Relaxed structures: Fm-3m HfC(100) on Fd-3m HfW2(100)

5 cells of HfC(100) on 2 of HfW2(100), with [031] along [001]; the film is strained by +3.2% and +3.2% in the plane and −1.0% along its normal. The learned potential PET-MAD placed the film on the substrate, for up to three pairs of terminations. DFT then relaxed up to 6 Å on each side of the interface, with the rest of the substrate held and the rest of the film rigid, and the same atoms of each slab alone.

The interface (25 C, 39 Hf and 28 W atoms), relaxed in r2SCAN+rVV10:
92
Lattice="5.3444 5.3444 0 -5.3444 5.3444 0 0 0 38.4" pbc="T T F"
Hf 0.011 2.675 7.629
Hf 0.011 8.019 7.629
W -2.662 4.025 8.346
W 2.682 4.025 8.346
W -2.667 6.67 8.348
W 2.678 6.67 8.348
Hf -5.339 5.343 9.284
Hf 0.005 5.343 9.284
W -1.333 2.673 10.212
W 1.34 2.674 10.213
W -1.333 8.017 10.212
W 1.34 8.018 10.213
Hf -2.67 5.344 11.143
Hf 2.674 5.344 11.143
W 0.002 1.332 12.1
W 0.001 4.011 12.1
W 0.002 6.677 12.1
W 0.001 9.355 12.1
Hf -2.672 2.672 13.047
Hf 2.672 2.672 13.047
W -4.008 5.344 13.992
W -1.336 5.344 13.992
W 1.336 5.344 13.992
W 4.008 5.344 13.992
Hf -0.011 2.664 14.946
Hf 0.008 8.022 14.938
W -2.669 4.008 15.925
W 2.659 3.995 15.855
W -2.657 6.665 15.865
W 2.663 6.701 15.88
Hf 0.005 10.677 16.799
Hf -0.016 5.349 16.861
W 1.252 2.604 17.675
W -1.243 8.016 17.72
W 1.341 8.059 17.813
W -1.383 2.676 17.89
Hf 2.644 5.279 18.589
Hf -2.724 5.312 18.965
W -0.181 1.103 19.485
W 0.252 6.677 19.66
W 0.089 4.054 19.753
W 2.666 2.697 19.854
C 4.205 6.065 21.527
Hf -2.291 2.856 21.612
C -3.334 4.951 21.621
C 0.893 7.128 21.598
Hf -0.1 9.289 21.689
C -0.165 3.909 21.756
Hf 2.053 5.031 21.773
Hf -1.292 6.002 21.849
C -2.271 8.22 21.809
Hf 0.93 1.779 21.889
C -2.285 2.835 23.915
C -0.121 9.272 23.922
C 0.928 1.779 24.029
Hf -0.154 3.924 24.021
Hf -3.351 4.95 24.012
C 2.013 5.017 23.973
C -1.213 6.051 24.013
Hf 4.137 6.072 24
Hf 0.949 7.131 23.992
Hf -2.254 8.215 24.04
Hf 0.934 1.783 26.282
Hf -2.272 2.852 26.282
C -0.135 3.921 26.282
C -3.341 4.99 26.282
Hf 2.003 4.99 26.282
Hf -1.203 6.059 26.282
C 4.141 6.059 26.282
C 0.934 7.128 26.282
C -2.272 8.196 26.282
Hf -0.135 9.265 26.282
Hf -0.133 3.923 28.546
Hf -3.34 4.992 28.546
Hf 4.143 6.06 28.546
Hf 0.936 7.129 28.546
Hf -2.271 8.198 28.546
C 0.931 1.782 28.59
C -2.276 2.851 28.59
C 2 4.989 28.59
C -1.207 6.057 28.59
C -0.138 9.264 28.59
Hf 0.933 1.784 30.775
Hf -2.273 2.853 30.775
C -0.137 3.919 30.845
C -3.344 4.988 30.845
Hf 2.002 4.991 30.775
Hf -1.205 6.06 30.775
C 4.138 6.056 30.845
C 0.932 7.125 30.845
C -2.275 8.194 30.845
Hf -0.136 9.266 30.775

The strained slab of Fm-3m HfC(100) alone (25 C and 25 Hf atoms), relaxed in r2SCAN+rVV10:
50
Lattice="5.3444 5.3444 0 -5.3444 5.3444 0 0 0 22.4" pbc="T T F"
Hf 1.09 1.703 6.705
Hf -2.116 2.772 6.705
C 0.021 3.841 6.657
C -3.186 4.91 6.657
Hf 2.159 4.91 6.705
Hf -1.048 5.979 6.705
C 4.296 5.978 6.657
C 1.089 7.047 6.657
C -2.117 8.116 6.657
Hf 0.021 9.185 6.705
C 1.09 1.703 8.9
C -2.117 2.772 8.9
Hf 0.022 3.841 8.917
Hf -3.185 4.91 8.917
C 2.159 4.91 8.9
C -1.048 5.979 8.9
Hf 4.297 5.979 8.917
Hf 1.091 7.048 8.917
Hf -2.116 8.117 8.917
C 0.021 9.185 8.9
Hf 1.09 1.703 11.2
Hf -2.116 2.772 11.2
C 0.021 3.841 11.2
C -3.185 4.91 11.2
Hf 2.159 4.91 11.2
Hf -1.047 5.979 11.2
C 4.297 5.979 11.2
C 1.09 7.048 11.2
C -2.116 8.117 11.2
Hf 0.021 9.185 11.2
C 1.087 1.702 13.507
C -2.12 2.771 13.507
Hf 0.023 3.843 13.464
Hf -3.184 4.912 13.464
C 2.156 4.909 13.507
C -1.051 5.978 13.507
Hf 4.299 5.981 13.464
Hf 1.092 7.05 13.464
Hf -2.115 8.118 13.464
C 0.018 9.184 13.507
Hf 1.089 1.704 15.693
Hf -2.117 2.773 15.693
Hf 2.158 4.911 15.693
Hf -1.048 5.98 15.693
Hf 0.021 9.186 15.693
C 0.019 3.839 15.763
C -3.188 4.908 15.763
C 4.295 5.977 15.763
C 1.088 7.045 15.763
C -2.119 8.114 15.763

The interface (25 C, 39 Hf and 28 W atoms), relaxed in r2SCAN+rVV10:
92
Lattice="5.3444 5.3444 0 -5.3444 5.3444 0 0 0 36" pbc="T T F"
W -2.668 4.111 6.569
W 2.676 4.111 6.569
W -2.667 6.581 6.571
W 2.678 6.581 6.571
Hf -5.339 5.346 7.419
Hf 0.005 5.346 7.419
W -1.326 2.672 8.293
W 1.336 2.676 8.293
W -1.326 8.017 8.293
W 1.336 8.021 8.293
Hf -2.668 5.344 9.24
Hf 2.676 5.344 9.24
W 0.002 1.333 10.193
W 0.003 4.009 10.195
W 0.002 6.678 10.193
W 0.002 9.354 10.195
Hf -2.672 2.673 11.126
Hf 2.672 2.673 11.126
W -4.008 5.344 12.094
W -1.336 5.344 12.094
W 1.336 5.344 12.094
W 4.008 5.344 12.094
Hf 0 2.672 13.039
Hf 0 8.017 13.039
W -2.67 4.002 13.963
W 2.673 4.017 13.997
W -2.672 6.689 13.975
W 2.67 6.68 13.986
Hf 0.014 5.344 14.948
Hf 5.332 5.351 14.951
W -1.315 2.669 15.857
W 1.329 2.677 15.889
W -1.278 8.016 15.885
W 1.295 8.022 15.872
Hf -2.646 5.324 16.675
Hf 2.662 5.352 16.804
W -0.123 1.354 17.854
W 0.043 3.96 17.948
W 0.113 6.497 17.884
W -0.075 9.435 17.944
Hf -2.755 2.874 18.344
Hf -2.473 7.781 18.365
C -0.685 2.405 19.758
C 3.699 4.289 20.103
C 0.482 5.556 20.09
C 1.539 8.913 20.203
Hf -1.626 4.749 20.348
Hf 2.674 6.283 20.286
Hf -4.707 5.599 20.383
C -2.715 6.747 20.399
Hf 1.47 3.412 20.512
Hf -0.437 7.745 20.481
C 2.672 6.619 22.535
C 1.543 3.446 22.642
C -1.622 4.498 22.563
C -4.851 5.583 22.601
C -0.52 7.722 22.644
Hf 1.622 8.778 22.62
Hf -0.606 2.358 22.663
Hf 3.752 4.505 22.653
Hf 0.516 5.57 22.656
Hf -2.7 6.659 22.663
C -0.557 2.369 24.907
Hf 1.581 3.438 24.907
Hf -1.626 4.506 24.907
C 3.719 4.506 24.907
Hf -4.832 5.575 24.907
C 0.512 5.575 24.907
C -2.695 6.644 24.907
Hf 2.65 6.644 24.907
Hf -0.557 7.713 24.907
C 1.581 8.782 24.907
Hf -0.555 2.37 27.171
C 1.578 3.436 27.214
C -1.629 4.505 27.214
Hf 3.72 4.508 27.171
C -4.836 5.574 27.214
Hf 0.514 5.577 27.171
Hf -2.693 6.646 27.171
C 2.646 6.643 27.214
C -0.56 7.712 27.214
Hf 1.583 8.784 27.171
Hf 1.58 3.438 29.399
Hf -1.627 4.507 29.399
Hf -4.833 5.576 29.399
Hf 2.649 6.645 29.399
Hf -0.558 7.714 29.399
C -0.559 2.366 29.47
C 3.716 4.504 29.47
C 0.51 5.573 29.47
C -2.697 6.642 29.47
C 1.579 8.78 29.47
